Relaxed structures: ZnS0.4375Se0.125Te0.4375/ZnSe0.8125Te0.1875 on GaAs(001)

Each layer is strained to the substrate's lattice, and an alloy is one quasirandom cell.

Bulk ZnS0.4375Se0.125Te0.4375, strained in its (001) plane (7 S, 2 Se, 7 Te and 16 Zn atoms), relaxed in r2SCAN+rVV10:
32
Lattice="7.9917 0 0 0 7.9917 0 0 0 11.5542" pbc="T T T"
Zn 3.871 3.997 0.549
Zn 0.181 4.12 0.746
Zn 3.975 7.972 0.721
Zn 0.015 7.909 0.935
Te 5.958 4.03 2.1
S 2.082 4.051 2.088
S 5.93 7.923 2.073
S 2.061 7.961 2.101
Zn 2.023 2.008 3.305
Zn 5.975 1.8 3.432
Zn 2.141 6.02 3.449
Zn 5.829 6.157 3.607
Te 0.036 1.903 4.989
Te 3.964 1.953 5.007
Te 0.03 6.054 5.003
S 3.946 6.099 4.975
Zn 3.99 4.199 6.29
Zn 7.968 3.971 6.497
Zn 3.917 7.851 6.561
Zn 0.087 7.971 6.768
Te 2.055 4.016 8.006
Te 5.912 4.035 8.023
S 2.073 7.935 8.02
Se 5.933 7.95 8.02
Zn 2.173 1.814 9.399
Zn 5.8 1.904 9.499
Zn 2.074 6.137 9.508
Zn 5.919 6.084 9.612
S 3.947 1.925 10.913
Te 0.03 1.951 10.88
Se 0.04 6.079 10.887
S 3.956 6.052 10.905

A superlattice of the two layers (11 S, 22 Se, 15 Te and 48 Zn atoms), relaxed in r2SCAN:
96
Lattice="7.9917 0 0 0 7.9917 0 0 0 34.7916" pbc="T T T"
Zn 3.845 3.906 0.686
Zn 0.143 4.024 0.677
Zn 3.976 0.076 0.782
Zn 0.014 7.963 0.778
S 5.978 7.965 2.049
S 2.002 4.007 2.113
Te 5.984 4.009 2.134
S 2.004 7.976 2.073
Zn 1.978 1.977 3.334
Zn 2.1 6.019 3.442
Zn 6.014 1.796 3.469
Zn 5.844 6.184 3.578
S 3.939 6.098 4.943
Te 3.959 1.942 4.996
Te 0.015 6.058 5.019
Te 0.036 1.896 5.054
Zn 3.973 4.196 6.282
Zn 7.965 3.982 6.521
Zn 3.911 7.847 6.561
Zn 0.085 7.958 6.801
Te 2.054 4.017 8.023
Te 5.896 4.032 8.026
S 2.075 7.927 8.035
Se 5.924 7.945 8.028
Zn 2.156 1.809 9.418
Zn 5.796 1.901 9.501
Zn 2.075 6.137 9.532
Zn 5.916 6.08 9.613
Te 0.018 1.944 10.904
S 3.943 1.917 10.921
Se 0.035 6.08 10.899
S 3.958 6.06 10.915
Zn 3.864 3.996 12.092
Zn 0.184 4.122 12.314
Zn 3.977 7.972 12.301
Zn 0.008 7.9 12.519
Te 5.945 4.044 13.636
S 2.091 4.055 13.642
S 2.066 7.947 13.692
S 5.92 7.92 13.677
Zn 2.039 2.018 14.856
Zn 5.964 1.838 14.984
Zn 2.165 6.001 15.055
Zn 5.807 6.127 15.198
Te 0.035 1.977 16.504
Te 3.967 1.986 16.584
Te 0.026 6.016 16.561
S 3.954 6.019 16.614
Zn 4.003 4.141 18.041
Zn 7.984 3.973 18.133
Zn 3.962 7.858 18.071
Zn 0.037 0.026 18.18
Se 5.978 0.011 19.506
Se 2.016 3.997 19.51
Se 5.978 4.006 19.514
Se 2.023 7.989 19.572
Zn 1.923 5.973 20.935
Zn 6.08 6.012 20.907
Zn 2.043 2.018 20.972
Zn 5.962 2.002 20.958
Se 0.005 2.003 22.346
Se 4.008 2.003 22.447
Se 0.001 5.994 22.406
Te 4.01 5.992 22.45
Zn 0.019 0.024 23.795
Zn 0.016 3.977 23.797
Zn 4.014 0.086 23.967
Zn 4.019 3.911 23.972
Se 1.956 0.024 25.297
Se 6.069 0.021 25.294
Se 1.956 3.984 25.295
Se 6.07 3.984 25.295
Zn 1.907 2.005 26.729
Zn 6.102 2.005 26.718
Zn 1.914 6.002 26.704
Zn 6.091 5.997 26.701
Se 0.002 2.004 28.232
Te 4.009 2.006 28.239
Se 0.002 5.993 28.233
Te 4.006 5.993 28.24
Zn 7.972 0.016 29.647
Zn 0.001 3.984 29.661
Zn 4.021 0.006 29.863
Zn 4.002 3.996 29.88
Se 1.935 0.029 31.126
Se 6.062 0.026 31.196
Se 1.935 3.97 31.179
Se 6.063 3.97 31.192
Zn 1.88 6.023 32.503
Zn 1.952 1.967 32.615
Zn 6.11 5.989 32.565
Zn 6.033 2.005 32.672
Se 3.967 1.969 34.021
Te 3.969 6.012 34.005
Se 0.025 1.975 34.12
Se 0.029 6.019 34.069
